Relaxed structures: amorphous Al0.5Er0.5O1.09N0.27 on GaN

The learned potential PET-MAD made the insulator by melting and quenching. DFT then relaxed each cell, the stacks only partly.

A periodic stack with two interfaces, and hydrogen caps where the channel is cut (Al25Er25Ga120H18N136O60), relaxed in r2SCAN:
384
Lattice="9.5674 5.5237 0 -9.5674 5.5237 0 0 0 47.3286" pbc="T T T"
Ga -0.013 0.054 0.049
Ga -1.543 2.812 0.039
Ga 4.792 2.795 0.003
Ga 1.624 2.859 0.01
Ga 3.182 5.598 0.008
Ga -1.642 8.361 0.177
N -3.213 1.918 0.547
N -4.796 4.686 0.542
N 3.188 1.889 0.626
N -7.988 4.628 0.622
N -1.565 4.662 0.618
N 1.569 4.67 0.635
N 4.796 4.65 0.633
N -3.221 7.335 0.616
N 3.132 7.44 0.629
N 0.048 1.908 0.675
N 7.941 4.7 0.674
N -0.039 7.405 0.672
Ga -3.199 1.851 2.546
Ga -4.785 4.615 2.542
Ga 3.188 1.844 2.585
Ga 0.01 1.852 2.609
Ga -1.587 4.619 2.578
Ga 1.587 4.613 2.586
Ga 4.787 4.613 2.583
Ga 7.966 4.627 2.616
Ga -3.203 7.349 2.589
Ga 0.008 7.364 2.6
Ga 3.179 7.38 2.567
Ga 1.595 10.12 2.574
N 0 0 3.237
N -4.784 2.762 3.237
N -1.595 2.762 3.237
N 1.595 2.762 3.237
N 4.784 2.762 3.237
N -6.378 5.524 3.237
N -3.189 5.524 3.237
N 0 5.524 3.237
N 3.189 5.524 3.237
N 6.378 5.524 3.237
N -1.595 8.286 3.237
N 1.595 8.286 3.237
Ga 0 0 5.194
Ga -4.784 2.762 5.194
Ga -1.595 2.762 5.194
Ga 1.595 2.762 5.194
Ga 4.784 2.762 5.194
Ga -6.378 5.524 5.194
Ga -3.189 5.524 5.194
Ga 0 5.524 5.194
Ga 3.189 5.524 5.194
Ga 6.378 5.524 5.194
Ga -1.595 8.286 5.194
Ga 1.595 8.286 5.194
N -3.189 1.841 5.835
N 0 1.841 5.835
N 3.189 1.841 5.835
N -7.973 4.603 5.835
N -4.784 4.603 5.835
N -1.595 4.603 5.835
N 1.595 4.603 5.835
N 4.784 4.603 5.835
N 7.973 4.603 5.835
N -3.189 7.365 5.835
N 0 7.365 5.835
N 3.189 7.365 5.835
Ga -3.189 1.841 7.791
Ga 0 1.841 7.791
Ga 3.189 1.841 7.791
Ga -7.973 4.603 7.791
Ga -4.784 4.603 7.791
Ga -1.595 4.603 7.791
Ga 1.595 4.603 7.791
Ga 4.784 4.603 7.791
Ga 7.973 4.603 7.791
Ga -3.189 7.365 7.791
Ga 0 7.365 7.791
Ga 3.189 7.365 7.791
N 0 0 8.432
N -4.784 2.762 8.432
N -1.595 2.762 8.432
N 1.595 2.762 8.432
N 4.784 2.762 8.432
N -6.378 5.524 8.432
N -3.189 5.524 8.432
N 0 5.524 8.432
N 3.189 5.524 8.432
N 6.378 5.524 8.432
N -1.595 8.286 8.432
N 1.595 8.286 8.432
Ga 0 0 10.389
Ga -4.784 2.762 10.389
Ga -1.595 2.762 10.389
Ga 1.595 2.762 10.389
Ga 4.784 2.762 10.389
Ga -6.378 5.524 10.389
Ga -3.189 5.524 10.389
Ga 0 5.524 10.389
Ga 3.189 5.524 10.389
Ga 6.378 5.524 10.389
Ga -1.595 8.286 10.389
Ga 1.595 8.286 10.389
N -3.189 1.841 11.029
N 0 1.841 11.029
N 3.189 1.841 11.029
N -7.973 4.603 11.029
N -4.784 4.603 11.029
N -1.595 4.603 11.029
N 1.595 4.603 11.029
N 4.784 4.603 11.029
N 7.973 4.603 11.029
N -3.189 7.365 11.029
N 0 7.365 11.029
N 3.189 7.365 11.029
H -3.189 1.841 12.049
H 0 1.841 12.049
H 3.189 1.841 12.049
H -7.973 4.603 12.049
H -1.595 4.603 12.049
H 4.784 4.603 12.049
H -3.189 7.365 12.049
H 0 7.365 12.049
H 3.189 7.365 12.049
H -3.189 1.841 16.009
H 0 1.841 16.009
H 3.189 1.841 16.009
H -7.973 4.603 16.009
H -1.595 4.603 16.009
H 4.784 4.603 16.009
H -3.189 7.365 16.009
H 0 7.365 16.009
H 3.189 7.365 16.009
N -3.189 1.841 17.029
N 0 1.841 17.029
N 3.189 1.841 17.029
N -7.973 4.603 17.029
N -4.784 4.603 17.029
N -1.595 4.603 17.029
N 1.595 4.603 17.029
N 4.784 4.603 17.029
N 7.973 4.603 17.029
N -3.189 7.365 17.029
N 0 7.365 17.029
N 3.189 7.365 17.029
Ga 0 0 17.669
Ga -4.784 2.762 17.669
Ga -1.595 2.762 17.669
Ga 1.595 2.762 17.669
Ga 4.784 2.762 17.669
Ga -6.378 5.524 17.669
Ga -3.189 5.524 17.669
Ga 0 5.524 17.669
Ga 3.189 5.524 17.669
Ga 6.378 5.524 17.669
Ga -1.595 8.286 17.669
Ga 1.595 8.286 17.669
N 0 0 19.626
N -4.784 2.762 19.626
N -1.595 2.762 19.626
N 1.595 2.762 19.626
N 4.784 2.762 19.626
N -6.378 5.524 19.626
N -3.189 5.524 19.626
N 0 5.524 19.626
N 3.189 5.524 19.626
N 6.378 5.524 19.626
N -1.595 8.286 19.626
N 1.595 8.286 19.626
Ga -3.189 1.841 20.266
Ga 0 1.841 20.266
Ga 3.189 1.841 20.266
Ga -7.973 4.603 20.266
Ga -4.784 4.603 20.266
Ga -1.595 4.603 20.266
Ga 1.595 4.603 20.266
Ga 4.784 4.603 20.266
Ga 7.973 4.603 20.266
Ga -3.189 7.365 20.266
Ga 0 7.365 20.266
Ga 3.189 7.365 20.266
N -3.189 1.841 22.223
N 0 1.841 22.223
N 3.189 1.841 22.223
N -7.973 4.603 22.223
N -4.784 4.603 22.223
N -1.595 4.603 22.223
N 1.595 4.603 22.223
N 4.784 4.603 22.223
N 7.973 4.603 22.223
N -3.189 7.365 22.223
N 0 7.365 22.223
N 3.189 7.365 22.223
Ga 0 0 22.863
Ga -4.784 2.762 22.863
Ga -1.595 2.762 22.863
Ga 1.595 2.762 22.863
Ga 4.784 2.762 22.863
Ga -6.378 5.524 22.863
Ga -3.189 5.524 22.863
Ga 0 5.524 22.863
Ga 3.189 5.524 22.863
Ga 6.378 5.524 22.863
Ga -1.595 8.286 22.863
Ga 1.595 8.286 22.863
N 0 0 24.82
N -4.784 2.762 24.82
N -1.595 2.762 24.82
N 1.595 2.762 24.82
N 4.784 2.762 24.82
N -6.378 5.524 24.82
N -3.189 5.524 24.82
N 0 5.524 24.82
N 3.189 5.524 24.82
N 6.378 5.524 24.82
N -1.595 8.286 24.82
N 1.595 8.286 24.82
Ga -0.02 1.848 25.392
Ga 3.184 1.839 25.447
Ga -7.953 4.597 25.483
Ga -4.774 4.606 25.47
Ga -1.588 4.595 25.501
Ga 1.602 4.583 25.512
Ga 4.796 4.612 25.479
Ga -3.192 7.345 25.495
Ga 3.184 7.349 25.458
Ga -0.013 7.361 25.485
Ga 6.374 7.364 25.503
Ga -1.575 10.118 25.51
N -0.133 1.829 27.269
N -4.734 4.569 27.399
N 4.886 4.596 27.424
N -6.4 7.34 27.379
N 3.14 7.261 27.38
N 1.619 4.469 27.502
N -7.865 4.551 27.468
N -1.538 4.552 27.499
N -3.221 7.262 27.468
N -0.049 7.317 27.457
N 6.33 7.347 27.496
N -1.468 10.069 27.506
Ga 1.48 2.525 28.042
Ga 4.754 2.752 27.991
Ga -9.398 5.599 28.049
Ga 1.584 8.208 28.02
Ga 4.66 8.257 28.036
Ga -1.633 2.705 28.124
Ga -6.259 5.546 28.104
Ga 0.07 5.48 28.094
Ga 6.506 5.495 28.128
Ga -3.145 5.382 28.173
Ga 3.258 5.425 28.159
Ga -1.672 8.207 28.165
N 0.984 1.102 29.567
O 4.616 2.855 29.816
O 4.212 8.562 29.793
O -5.824 5.828 29.93
O 1.447 8.012 29.895
N 3.347 5.44 30.028
O 6.917 5.46 29.961
O 0.313 5.607 30.012
O -2.058 7.883 30.021
O -1.687 2.601 30.075
O -2.983 5.044 30.079
Al 1.944 6.353 30.604
Er -3.941 6.818 30.877
Er -0.706 0.736 31.006
Er 2.53 2.013 30.99
Er -6.959 4.25 31.033
Er 5.133 4.746 31.014
Er -3.79 2.984 31.142
Er -0.702 4.147 31.281
Er -0.355 7.779 31.263
O 0.279 9.776 31.67
O 0.579 2.624 32.074
O 4.576 3.038 32.346
O 5.568 6.642 32.29
N 1.665 6.771 32.358
O -5.543 3.464 32.543
N -7.027 6.001 32.454
O -0.996 5.859 32.665
O -2.43 3.695 32.919
O -3.901 6.252 33.116
O 8.577 5.877 33.244
Er 3.684 7.036 33.436
Al -0.049 9.888 33.461
Al -2.456 5.366 33.568
Al 0.381 6.573 33.649
Al -4.765 7.737 33.887
N -0.612 8.192 33.941
Er 1.26 1.512 34.035
Er -2.386 1.759 34.117
Er -6.043 4.893 34.234
O 1.219 10.333 34.649
N -6.151 7.095 34.992
O -2.172 6.003 35.23
O 1.059 6.084 35.155
N 5.397 6.513 35.184
O 3.13 8.291 35.191
O -0.503 2.234 35.253
Al -1.995 7.939 35.256
N -3.732 8.593 35.268
O -4.141 3.954 35.679
Al 5.425 4.842 35.998
Er 1.024 8.269 36.009
Al 4.609 7.883 36.147
O 3.723 4.293 36.232
Al 4.173 2.532 36.385
Al -2.86 4.922 36.462
O -1.113 8.581 36.647
Er 1.861 5.012 36.918
Al -0.511 2.597 36.959
O -1.922 3.622 37.219
O 1.464 6.896 37.638
O 0.976 3.218 37.715
O 6.014 5.022 37.701
O -3.504 5.564 37.941
O -0.803 1.158 37.967
N 4.279 7.568 37.998
O -5.452 7.702 38.118
O 1.302 9.372 38.125
Er -0.814 10.016 38.146
Al 2.425 7.942 38.619
Er -3.694 3.51 38.728
Al 4.725 5.74 38.701
O 3.195 4.81 39.067
Er 2.427 2.731 39.456
Er -3.994 6.838 39.61
Al -1.079 1.596 39.652
O 8.183 5.412 40.134
O -2.251 2.768 40.154
O 2.511 7.375 40.279
O -4.46 4.614 40.391
O 5.285 5.685 40.463
O 0.403 1.84 40.56
O -5.857 6.822 40.77
O -2.824 8.639 40.783
Al 6.732 4.863 41.037
O -2.129 6.124 40.957
Er 3.178 5.459 41.34
O 0.052 8.472 41.333
O 1.869 3.808 41.438
Al -5.696 5.228 41.572
Al -1.512 7.648 41.566
Er -2.689 4.216 41.744
Al 1.802 8.15 41.666
Er 0.354 10.823 41.684
N -7.255 4.375 42.016
Al 0.577 2.868 42.138
O 7.349 5.184 42.693
O -0.752 3.893 42.938
O -4.614 4.889 43.017
N 2.518 7.026 43.029
N 0.587 1.372 43.206
O 4.315 4.454 43.294
O -1.584 7.715 43.335
O -3.201 2.639 43.454
Er 4.675 6.615 44.134
Er -3.159 9.165 44.142
Er -1.531 1.274 44.184
Er 2.664 9.408 44.244
Al -3.956 3.986 44.403
Al -1.073 4.448 44.663
Al 1.74 6.5 44.679
Al 1.381 1.252 44.839
Al 3.404 3.883 44.796
Al -0.592 7.588 44.824
N -0.007 5.809 45.236
N -5.168 3.017 45.341
O -2.783 5.016 45.254
O 6.392 5.631 45.328
N 1.147 8.21 45.309
O 1.959 2.876 45.384
O -6.849 5.727 45.407
O 4.769 2.98 45.478
N 3.122 5.571 45.467
O -0.018 0.394 45.578
O -1.153 2.939 45.553
O -1.81 8.471 45.697
Ga -4.881 2.833 47.203
Ga -3.143 5.5 47.223
Ga 0.013 5.611 47.234
Ga 1.501 8.329 47.215
Ga -6.433 5.59 47.263
Ga 6.362 5.583 47.253
